Relaxed structures from a DFT study of S on Si's site at the antiphase boundary on (110) in SiC (F-43m)

They can include metastable forms and reference structures, such as a clean host or a free molecule. Learned potentials proposed many of the starting structures, and made any amorphous part.

A guest at one site (C176SSi175), relaxed in r2SCAN:
352
Lattice="6.1609 -8.7129 0 6.1609 8.7129 0 0 0 34.0665" pbc="T T T"
Si 4.621 -6.33 0.673
Si 7.701 -6.33 0.673
C 6.161 -5.24 0.68
Si 1.54 -1.973 0.673
Si 4.621 -1.973 0.673
Si 7.701 -1.974 0.673
Si 10.782 -1.973 0.673
C 3.081 -0.884 0.68
C 6.161 -0.884 0.68
C 9.242 -0.884 0.68
Si 4.621 2.383 0.673
Si 7.701 2.383 0.673
C 3.081 3.473 0.68
C 6.161 3.473 0.68
C 9.242 3.472 0.68
C 6.161 7.829 0.68
Si 6.161 -8.506 2.224
Si 3.081 -4.149 2.224
Si 6.161 -4.149 2.225
Si 9.242 -4.149 2.224
C 4.621 -3.061 2.208
C 7.701 -3.061 2.208
Si 3.081 0.207 2.224
Si 6.161 0.207 2.224
Si 9.242 0.207 2.225
C 1.54 1.295 2.208
C 4.621 1.295 2.208
C 7.701 1.295 2.208
C 10.782 1.295 2.208
Si 6.161 4.564 2.224
C 4.621 5.652 2.208
C 7.701 5.652 2.208
Si 4.621 -6.329 3.742
Si 7.701 -6.329 3.742
Si 1.541 -1.973 3.741
Si 4.621 -1.973 3.741
Si 7.701 -1.973 3.742
Si 10.782 -1.973 3.741
Si 4.621 2.384 3.741
Si 7.701 2.384 3.741
C 6.161 -5.242 3.778
C 3.081 -0.886 3.777
C 6.161 -0.886 3.777
C 9.242 -0.886 3.778
C 3.081 3.471 3.777
C 6.161 3.471 3.777
C 9.242 3.471 3.777
C 6.161 7.827 3.777
Si 6.161 -8.502 5.329
Si 3.081 -4.146 5.329
Si 6.161 -4.146 5.331
Si 9.242 -4.146 5.33
C 4.621 -3.064 5.255
C 7.702 -3.064 5.256
Si 3.081 0.211 5.329
Si 6.161 0.211 5.329
Si 9.242 0.211 5.33
C 1.541 1.293 5.255
C 4.621 1.292 5.255
C 7.701 1.292 5.255
C 10.782 1.293 5.256
Si 6.161 4.567 5.329
C 4.621 5.649 5.255
C 7.702 5.649 5.254
Si 4.621 -6.339 6.781
Si 7.702 -6.34 6.781
Si 1.541 -1.983 6.779
Si 4.621 -1.983 6.78
Si 7.701 -1.983 6.781
Si 10.782 -1.983 6.78
Si 4.621 2.373 6.78
Si 7.701 2.373 6.78
C 6.161 -5.246 6.913
C 3.081 -0.889 6.909
C 6.161 -0.889 6.91
C 9.242 -0.889 6.911
C 3.081 3.467 6.91
C 6.161 3.467 6.91
C 9.242 3.467 6.909
C 6.161 7.824 6.91
C 6.161 -4.558 8.401
C 3.082 -0.202 8.395
C 6.162 -0.203 8.397
C 9.241 -0.202 8.399
C 3.081 4.154 8.397
C 6.162 4.154 8.396
C 9.242 4.154 8.396
C 6.162 8.511 8.396
Si 4.621 -3.465 8.527
Si 7.702 -3.465 8.529
Si 1.541 0.892 8.528
Si 4.622 0.891 8.527
Si 7.701 0.892 8.527
Si 10.782 0.891 8.528
Si 4.621 5.248 8.527
Si 7.702 5.248 8.526
Si 6.162 -5.66 9.982
Si 3.082 -1.302 9.975
Si 6.161 -1.303 9.978
Si 9.242 -1.303 9.979
Si 3.082 3.055 9.978
Si 6.161 3.055 9.977
Si 9.241 3.055 9.976
C 7.702 6.329 10.05
Si 6.162 7.411 9.976
C 4.622 -2.386 10.051
C 7.702 -2.386 10.056
C 1.541 1.973 10.053
C 4.622 1.973 10.051
C 7.702 1.973 10.052
C 10.781 1.973 10.054
C 4.621 6.329 10.052
C 6.161 -4.561 11.544
C 3.081 -0.204 11.523
C 6.162 -0.207 11.53
C 9.24 -0.207 11.533
C 3.083 4.15 11.531
C 6.161 4.151 11.529
C 9.242 4.151 11.527
C 6.161 8.508 11.528
Si 4.619 -3.474 11.567
Si 7.705 -3.478 11.57
Si 1.543 0.88 11.567
Si 4.621 0.882 11.566
Si 7.7 0.881 11.566
Si 10.782 0.879 11.564
Si 4.621 5.238 11.566
Si 7.701 5.239 11.564
Si 6.175 -5.682 13.073
C 4.616 -2.381 13.09
C 7.696 -2.393 13.108
Si 3.079 -1.294 13.075
Si 6.158 -1.298 13.084
Si 9.244 -1.297 13.087
C 1.546 1.964 13.101
C 4.623 1.969 13.099
C 7.702 1.971 13.097
C 10.784 1.974 13.102
Si 3.081 3.055 13.086
Si 6.16 3.059 13.082
Si 9.234 3.064 13.078
C 4.621 6.328 13.1
C 7.699 6.33 13.092
Si 6.164 7.418 13.081
C 6.135 -4.53 14.608
Si 7.734 -3.477 14.644
Si 4.578 -3.443 14.637
C 3.09 -0.218 14.609
C 6.169 -0.207 14.624
C 9.249 -0.194 14.633
Si 4.622 0.88 14.636
Si 7.702 0.89 14.634
Si 10.807 0.87 14.615
C 3.086 4.142 14.63
C 6.159 4.152 14.625
C 9.224 4.159 14.614
Si 4.621 5.236 14.635
Si 7.689 5.249 14.627
C 6.172 8.508 14.624
Si 1.558 0.893 14.659
S 5.739 -5.352 16.169
C 4.617 -2.364 16.169
C 7.704 -2.386 16.169
Si 3.078 -1.278 16.169
Si 6.16 -1.288 16.169
Si 9.252 -1.293 16.169
C 1.628 1.909 16.169
C 4.641 1.971 16.169
C 7.697 1.978 16.169
C 10.74 1.982 16.169
Si 3.068 3.025 16.169
Si 6.157 3.06 16.169
Si 9.206 3.098 16.169
C 4.624 6.329 16.169
C 7.701 6.333 16.169
Si 6.164 7.423 16.169
C 6.135 -4.53 17.729
Si 7.734 -3.477 17.694
Si 4.578 -3.443 17.701
C 3.09 -0.218 17.728
C 6.169 -0.207 17.714
C 9.249 -0.194 17.704
Si 1.558 0.893 17.678
Si 4.622 0.88 17.702
Si 7.702 0.89 17.704
Si 10.807 0.87 17.723
C 3.086 4.142 17.707
C 6.159 4.152 17.713
C 9.224 4.159 17.724
Si 4.621 5.236 17.702
Si 7.689 5.249 17.711
C 6.172 8.508 17.714
C 4.616 -2.381 19.248
C 7.696 -2.393 19.229
C 1.546 1.964 19.236
C 4.623 1.969 19.239
C 7.702 1.971 19.241
C 10.784 1.974 19.235
C 4.621 6.328 19.237
C 7.699 6.33 19.246
Si 6.175 -5.682 19.264
Si 3.08 -1.294 19.263
Si 6.158 -1.298 19.253
Si 9.244 -1.297 19.251
Si 3.081 3.055 19.252
Si 6.16 3.059 19.255
Si 9.235 3.064 19.259
Si 6.165 7.418 19.257
C 6.162 -4.562 20.793
Si 4.619 -3.474 20.771
Si 7.705 -3.478 20.767
C 3.081 -0.204 20.815
C 6.162 -0.207 20.808
C 9.24 -0.207 20.804
Si 1.543 0.88 20.771
Si 4.621 0.882 20.772
Si 7.7 0.881 20.772
Si 10.783 0.879 20.774
C 3.083 4.15 20.807
C 6.161 4.151 20.809
C 9.242 4.151 20.811
Si 4.622 5.238 20.771
Si 7.701 5.239 20.774
C 6.161 8.508 20.81
C 4.622 -2.386 22.287
C 7.702 -2.386 22.281
C 1.541 1.973 22.285
C 4.622 1.973 22.287
C 7.702 1.972 22.286
C 10.781 1.973 22.284
C 4.622 6.329 22.286
C 7.702 6.329 22.288
Si 6.162 -5.66 22.356
Si 3.082 -1.302 22.362
Si 6.161 -1.303 22.359
Si 9.242 -1.303 22.359
Si 3.082 3.055 22.359
Si 6.161 3.055 22.361
Si 9.241 3.055 22.362
Si 6.162 7.411 22.361
Si 4.621 -3.465 23.811
Si 7.702 -3.465 23.808
Si 1.541 0.892 23.81
Si 4.622 0.891 23.811
Si 7.701 0.891 23.811
Si 10.782 0.891 23.81
Si 4.622 5.248 23.811
Si 7.702 5.248 23.812
C 6.161 -4.558 23.937
C 3.082 -0.202 23.942
C 6.162 -0.203 23.94
C 9.242 -0.202 23.939
C 3.081 4.154 23.94
C 6.162 4.154 23.941
C 9.242 4.154 23.942
C 6.162 8.511 23.941
C 6.162 -5.246 25.425
C 3.081 -0.889 25.429
C 6.161 -0.889 25.428
C 9.242 -0.889 25.426
C 3.081 3.467 25.427
C 6.162 3.467 25.428
C 9.242 3.467 25.428
C 6.162 7.824 25.428
Si 4.621 -6.339 25.557
Si 7.702 -6.34 25.557
Si 1.541 -1.983 25.558
Si 4.621 -1.983 25.558
Si 7.701 -1.983 25.556
Si 10.782 -1.983 25.557
Si 4.622 2.373 25.558
Si 7.702 2.373 25.558
Si 6.162 -8.502 27.008
Si 3.081 -4.146 27.009
Si 6.161 -4.146 27.007
Si 9.242 -4.146 27.008
Si 3.081 0.211 27.009
Si 6.161 0.21 27.008
Si 9.242 0.211 27.008
Si 6.161 4.567 27.009
C 4.621 -3.064 27.083
C 7.702 -3.064 27.082
C 1.541 1.293 27.082
C 4.621 1.292 27.083
C 7.702 1.292 27.083
C 10.782 1.292 27.082
C 4.621 5.649 27.083
C 7.702 5.649 27.083
Si 4.621 -6.329 28.596
Si 7.702 -6.329 28.596
C 6.161 -5.242 28.56
Si 1.541 -1.973 28.597
Si 4.621 -1.973 28.597
Si 7.701 -1.973 28.596
Si 10.782 -1.973 28.596
C 3.081 -0.886 28.561
C 6.161 -0.886 28.561
C 9.242 -0.886 28.56
Si 4.621 2.384 28.597
Si 7.701 2.384 28.597
C 3.081 3.471 28.561
C 6.161 3.471 28.561
C 9.242 3.471 28.561
C 6.161 7.827 28.561
Si 6.161 -8.506 30.113
Si 3.081 -4.149 30.114
Si 6.161 -4.149 30.113
Si 9.242 -4.149 30.113
C 4.621 -3.061 30.13
C 7.701 -3.061 30.13
Si 3.081 0.207 30.114
Si 6.161 0.207 30.113
Si 9.242 0.207 30.113
C 1.541 1.295 30.13
C 4.621 1.295 30.13
C 7.701 1.295 30.13
C 10.782 1.295 30.13
Si 6.161 4.564 30.114
C 4.621 5.652 30.13
C 7.701 5.652 30.13
Si 4.621 -6.33 31.664
Si 7.701 -6.33 31.664
C 6.161 -5.24 31.658
Si 1.541 -1.973 31.665
Si 4.621 -1.973 31.665
Si 7.701 -1.974 31.664
Si 10.782 -1.973 31.665
C 3.081 -0.884 31.658
C 6.161 -0.884 31.658
C 9.242 -0.884 31.658
Si 4.621 2.383 31.665
Si 7.701 2.383 31.665
C 3.081 3.473 31.658
C 6.161 3.473 31.658
C 9.242 3.472 31.658
C 6.161 7.829 31.658
Si 6.161 -8.507 33.202
Si 3.081 -4.15 33.202
Si 6.161 -4.15 33.202
Si 9.242 -4.15 33.202
C 4.621 -3.061 33.202
C 7.701 -3.062 33.202
Si 3.081 0.206 33.202
Si 6.161 0.206 33.202
Si 9.242 0.206 33.202
C 1.54 1.295 33.202
C 4.621 1.295 33.202
C 7.701 1.295 33.202
C 10.782 1.295 33.202
Si 6.161 4.563 33.202
C 4.621 5.651 33.202
C 7.701 5.651 33.202

A guest at one site (C176SSi175), relaxed in r2SCAN:
352
Lattice="6.1609 -8.7129 0 6.1609 8.7129 0 0 0 34.0665" pbc="T T T"
Si 4.621 -6.331 0.671
Si 7.701 -6.331 0.671
C 6.161 -5.242 0.679
Si 1.54 -1.975 0.671
Si 4.621 -1.975 0.672
Si 7.701 -1.975 0.672
Si 10.782 -1.975 0.671
C 3.081 -0.886 0.679
C 6.161 -0.885 0.679
C 9.242 -0.886 0.679
Si 4.621 2.382 0.672
Si 7.701 2.382 0.672
C 3.081 3.471 0.679
C 6.161 3.471 0.679
C 9.242 3.471 0.679
C 6.161 7.827 0.678
Si 6.161 -8.509 2.221
Si 3.081 -4.153 2.221
Si 6.161 -4.153 2.221
Si 9.241 -4.153 2.221
C 4.621 -3.065 2.205
C 7.701 -3.065 2.205
Si 3.081 0.204 2.221
Si 6.161 0.204 2.222
Si 9.242 0.204 2.221
C 1.54 1.291 2.205
C 4.621 1.292 2.206
C 7.701 1.292 2.206
C 10.782 1.291 2.205
Si 6.161 4.56 2.221
C 4.621 5.648 2.205
C 7.701 5.648 2.205
Si 4.621 -6.334 3.736
Si 7.701 -6.334 3.736
Si 1.541 -1.978 3.737
Si 4.621 -1.978 3.738
Si 7.701 -1.978 3.738
Si 10.782 -1.978 3.737
Si 4.621 2.379 3.738
Si 7.701 2.379 3.738
C 6.161 -5.248 3.772
C 3.081 -0.891 3.773
C 6.161 -0.891 3.774
C 9.241 -0.891 3.773
C 3.081 3.465 3.774
C 6.161 3.465 3.774
C 9.242 3.465 3.774
C 6.161 7.821 3.773
C 1.541 1.285 5.248
C 10.782 1.285 5.248
C 4.621 5.641 5.25
C 7.702 5.641 5.25
Si 6.161 -8.51 5.323
Si 3.081 -4.153 5.324
Si 6.161 -4.153 5.322
Si 9.241 -4.153 5.324
C 4.621 -3.071 5.251
C 7.701 -3.071 5.251
Si 3.081 0.203 5.324
Si 6.161 0.204 5.326
Si 9.241 0.203 5.324
C 4.621 1.285 5.251
C 7.701 1.285 5.251
Si 6.161 4.56 5.325
Si 4.621 -6.348 6.771
Si 7.702 -6.348 6.771
Si 1.541 -1.992 6.773
Si 4.621 -1.992 6.775
Si 7.701 -1.992 6.775
Si 10.782 -1.992 6.773
Si 4.621 2.365 6.775
Si 7.701 2.365 6.775
C 6.161 -5.255 6.9
C 3.081 -0.899 6.904
C 6.161 -0.898 6.907
C 9.241 -0.899 6.904
C 3.08 3.458 6.905
C 6.161 3.459 6.905
C 9.242 3.458 6.905
C 6.161 7.814 6.902
C 6.161 -4.571 8.384
C 3.082 -0.213 8.39
C 6.161 -0.212 8.394
C 9.241 -0.213 8.39
C 3.081 4.144 8.392
C 6.161 4.144 8.392
C 9.242 4.144 8.392
C 6.161 8.499 8.388
Si 4.622 -3.476 8.52
Si 7.701 -3.476 8.52
Si 1.541 0.879 8.514
Si 4.621 0.882 8.522
Si 7.701 0.882 8.522
Si 10.781 0.879 8.514
Si 4.621 5.238 8.52
Si 7.702 5.238 8.52
Si 6.161 -5.675 9.956
C 4.623 -2.396 10.047
C 7.7 -2.396 10.047
Si 3.083 -1.316 9.969
Si 6.161 -1.313 9.974
Si 9.239 -1.316 9.969
C 1.542 1.958 10.038
C 4.621 1.961 10.048
C 7.701 1.961 10.048
C 10.781 1.958 10.038
Si 3.081 3.042 9.97
Si 6.161 3.044 9.972
Si 9.242 3.042 9.97
C 4.62 6.318 10.045
C 7.702 6.318 10.045
Si 6.161 7.398 9.967
C 6.161 -4.582 11.504
C 3.087 -0.224 11.523
C 6.161 -0.218 11.53
C 9.236 -0.224 11.523
Si 1.547 0.862 11.545
Si 10.775 0.862 11.545
C 3.08 4.14 11.523
C 6.161 4.14 11.524
C 9.242 4.14 11.523
C 6.161 8.493 11.52
Si 4.624 -3.494 11.557
Si 7.698 -3.494 11.557
Si 4.622 0.871 11.562
Si 7.7 0.871 11.562
Si 4.62 5.225 11.557
Si 7.703 5.225 11.557
Si 6.161 -5.7 13.033
C 4.633 -2.413 13.099
C 7.689 -2.413 13.099
Si 3.088 -1.32 13.074
Si 6.161 -1.308 13.086
Si 9.234 -1.32 13.074
C 1.552 1.954 13.073
C 4.622 1.964 13.095
C 7.701 1.964 13.095
C 10.771 1.954 13.073
Si 3.083 3.048 13.072
Si 9.239 3.048 13.072
Si 6.161 3.051 13.079
C 4.617 6.312 13.091
C 7.705 6.312 13.091
Si 6.161 7.392 13.069
C 6.161 -4.584 14.574
C 3.088 -0.225 14.612
C 6.161 -0.21 14.627
C 9.235 -0.225 14.612
Si 1.539 0.846 14.584
Si 10.784 0.846 14.584
Si 4.619 0.877 14.629
Si 7.703 0.877 14.629
C 3.076 4.143 14.626
C 6.161 4.146 14.623
C 9.246 4.143 14.626
Si 4.623 5.238 14.633
Si 7.7 5.238 14.633
C 6.161 8.479 14.611
Si 4.605 -3.465 14.658
Si 7.718 -3.465 14.658
S 6.161 -5.947 15.752
C 1.555 1.937 16.133
C 10.767 1.937 16.133
C 4.621 -2.384 16.181
C 7.702 -2.384 16.181
Si 3.08 -1.297 16.173
Si 6.161 -1.297 16.177
Si 9.243 -1.297 16.173
C 4.609 1.971 16.167
C 7.714 1.971 16.167
Si 3.088 3.09 16.185
Si 6.161 3.063 16.172
Si 9.234 3.09 16.185
C 4.621 6.328 16.17
C 7.702 6.328 16.17
Si 6.161 7.411 16.167
Si 4.65 -3.471 17.735
Si 7.673 -3.471 17.735
C 3.07 -0.187 17.705
C 6.161 -0.197 17.715
C 9.252 -0.187 17.705
Si 1.528 0.895 17.74
Si 4.619 0.891 17.713
Si 7.704 0.891 17.713
Si 10.794 0.895 17.74
C 3.075 4.163 17.72
C 6.161 4.156 17.714
C 9.247 4.163 17.72
Si 4.618 5.248 17.714
Si 7.705 5.248 17.714
C 6.161 8.517 17.711
C 6.161 -4.478 17.828
C 1.533 1.99 19.249
C 4.619 1.981 19.244
C 7.704 1.981 19.244
C 10.789 1.99 19.249
C 4.623 6.341 19.243
C 7.699 6.341 19.243
Si 6.161 -5.606 19.258
C 4.605 -2.349 19.256
C 7.718 -2.349 19.256
Si 3.075 -1.277 19.268
Si 6.161 -1.286 19.269
Si 9.248 -1.277 19.268
Si 3.076 3.07 19.263
Si 6.161 3.067 19.263
Si 9.247 3.07 19.263
Si 6.161 7.425 19.267
C 6.161 -4.544 20.843
Si 4.624 -3.455 20.781
Si 7.698 -3.455 20.781
C 3.073 -0.183 20.819
C 6.161 -0.188 20.818
C 9.25 -0.183 20.819
Si 1.535 0.903 20.785
Si 4.619 0.895 20.781
Si 7.703 0.895 20.781
Si 10.787 0.903 20.785
C 3.079 4.165 20.813
C 6.161 4.163 20.812
C 9.244 4.165 20.813
Si 4.62 5.25 20.778
Si 7.703 5.25 20.778
C 6.161 8.522 20.815
C 4.619 -2.366 22.298
C 7.703 -2.366 22.298
C 1.538 1.99 22.298
C 4.62 1.988 22.293
C 7.703 1.988 22.293
C 10.785 1.99 22.298
C 4.621 6.342 22.291
C 7.701 6.342 22.291
Si 6.161 -5.636 22.379
Si 3.079 -1.286 22.368
Si 6.161 -1.287 22.369
Si 9.243 -1.286 22.368
Si 3.079 3.069 22.367
Si 6.161 3.067 22.366
Si 9.244 3.069 22.367
Si 6.161 7.423 22.367
Si 4.621 -3.451 23.819
Si 7.701 -3.451 23.819
Si 1.539 0.905 23.818
Si 4.62 0.904 23.817
Si 7.702 0.904 23.817
Si 10.783 0.905 23.818
Si 4.621 5.26 23.816
Si 7.702 5.26 23.816
C 3.079 -0.188 23.949
C 6.161 -0.188 23.949
C 9.243 -0.188 23.949
C 3.081 4.167 23.948
C 6.161 4.167 23.946
C 9.242 4.167 23.948
C 6.161 8.522 23.947
C 6.161 -4.545 23.96
C 6.161 -5.234 25.442
C 3.08 -0.878 25.434
C 6.161 -0.879 25.434
C 9.242 -0.878 25.434
C 3.08 3.478 25.433
C 6.161 3.477 25.432
C 9.242 3.478 25.433
C 6.161 7.834 25.433
Si 4.622 -6.329 25.565
Si 7.7 -6.329 25.565
Si 1.54 -1.973 25.562
Si 4.62 -1.972 25.564
Si 7.702 -1.972 25.564
Si 10.782 -1.972 25.562
Si 4.62 2.384 25.562
Si 7.702 2.384 25.562
Si 6.161 -8.494 27.012
Si 3.081 -4.137 27.012
Si 6.161 -4.137 27.016
Si 9.241 -4.137 27.012
Si 3.08 0.219 27.013
Si 6.161 0.219 27.012
Si 9.242 0.219 27.013
Si 6.161 4.575 27.011
C 4.621 -3.056 27.088
C 7.701 -3.056 27.088
C 1.54 1.3 27.088
C 4.621 1.3 27.087
C 7.701 1.3 27.087
C 10.782 1.3 27.088
C 4.621 5.657 27.086
C 7.701 5.657 27.086
Si 4.621 -6.323 28.6
Si 7.701 -6.323 28.6
C 6.161 -5.236 28.567
Si 1.54 -1.966 28.599
Si 4.621 -1.966 28.6
Si 7.701 -1.966 28.6
Si 10.782 -1.966 28.599
C 3.081 -0.879 28.564
C 6.161 -0.879 28.564
C 9.242 -0.879 28.564
Si 4.621 2.39 28.599
Si 7.701 2.39 28.599
C 3.081 3.477 28.564
C 6.161 3.477 28.563
C 9.242 3.477 28.564
C 6.161 7.833 28.564
Si 6.161 -8.501 30.115
Si 3.081 -4.145 30.115
Si 6.161 -4.145 30.117
Si 9.241 -4.145 30.115
C 4.621 -3.057 30.133
C 7.701 -3.057 30.133
Si 3.08 0.212 30.115
Si 6.161 0.212 30.115
Si 9.242 0.212 30.115
C 1.54 1.299 30.133
C 4.621 1.299 30.132
C 7.701 1.299 30.132
C 10.782 1.299 30.133
Si 6.161 4.568 30.115
C 4.621 5.656 30.132
C 7.701 5.655 30.132
Si 4.621 -6.327 31.666
Si 7.701 -6.327 31.666
C 6.161 -5.238 31.66
Si 1.54 -1.971 31.665
Si 4.621 -1.971 31.666
Si 7.701 -1.971 31.666
Si 10.782 -1.971 31.665
C 3.081 -0.882 31.659
C 6.161 -0.882 31.659
C 9.242 -0.882 31.659
Si 4.621 2.385 31.665
Si 7.701 2.385 31.665
C 3.081 3.475 31.659
C 6.161 3.475 31.659
C 9.242 3.475 31.659
C 6.161 7.831 31.659
Si 6.161 -8.506 33.201
Si 3.081 -4.15 33.202
Si 6.161 -4.15 33.202
Si 9.241 -4.15 33.202
C 4.621 -3.061 33.202
C 7.701 -3.061 33.202
Si 3.081 0.207 33.202
Si 6.161 0.207 33.202
Si 9.242 0.207 33.202
C 1.54 1.295 33.202
C 4.621 1.295 33.202
C 7.701 1.295 33.202
C 10.782 1.295 33.202
Si 6.161 4.563 33.201
C 4.621 5.651 33.202
C 7.701 5.651 33.202
